Relaxed crystal structures

Fe3CoAs8 (P2/m), relaxed in r2SCAN:
{"group": "P2/m", "cell": {"a": 5.225, "b": 2.943, "c": 11.924, "beta": 89.9}, "sites": [["Co", "1a", 0, 0, 0], ["Fe", "1c", 0, 0, 0.5], ["Fe", "2n", 0.5012, 0.5, 0.249], ["As", "2m", 0.1788, 0, 0.1831], ["As", "2m", 0.1797, 0, 0.681], ["As", "2n", 0.6789, 0.5, 0.0684], ["As", "2n", 0.6788, 0.5, 0.5684]]}

MnFe3As8 (P2/m), relaxed in r2SCAN:
{"group": "P2/m", "cell": {"a": 5.263, "b": 3.001, "c": 12.099, "beta": 90.07}, "sites": [["Mn", "1a", 0, 0, 0], ["Fe", "1c", 0, 0, 0.5], ["Fe", "2n", 0.4969, 0.5, 0.2532], ["As", "2m", 0.1783, 0, 0.192], ["As", "2m", 0.1851, 0, 0.678], ["As", "2n", 0.6653, 0.5, 0.0726], ["As", "2n", 0.6802, 0.5, 0.5665]]}

FeCoSi2 (P21), relaxed in revTPSS:
{"group": "P2_1", "cell": {"a": 4.396, "b": 4.396, "c": 4.398, "beta": 90.26}, "sites": [["Fe", "2a", 0.1427, 0.14, 0.8885], ["Co", "2a", 0.3611, 0.858, 0.3936], ["Si", "2a", 0.8441, 0.8394, 0.5958], ["Si", "2a", 0.6582, 0.1547, 0.0893]]}

Fe3CoAs8 (P2/m), relaxed in r2SCAN:
{"group": "P2/m", "cell": {"a": 5.225, "b": 5.876, "c": 5.958, "beta": 89.94}, "sites": [["Co", "1a", 0, 0, 0], ["Fe", "1b", 0, 0.5, 0], ["Fe", "2l", 0.5, 0.249, 0.5], ["As", "2m", 0.1801, 0, 0.3647], ["As", "2n", 0.1781, 0.5, 0.3619], ["As", "4o", 0.6799, 0.2507, 0.1361]]}

FeCoSi2 (P21/m), relaxed in r2SCAN:
{"group": "P2_1/m", "cell": {"a": 5.378, "b": 2.9, "c": 5.999, "beta": 90.38}, "sites": [["Fe", "2e", 0.0061, 0.25, 0.1921], ["Co", "2e", 0.504, 0.25, 0.3037], ["Si", "2e", 0.1874, 0.25, 0.5596], ["Si", "2e", 0.6835, 0.25, 0.9421]]}
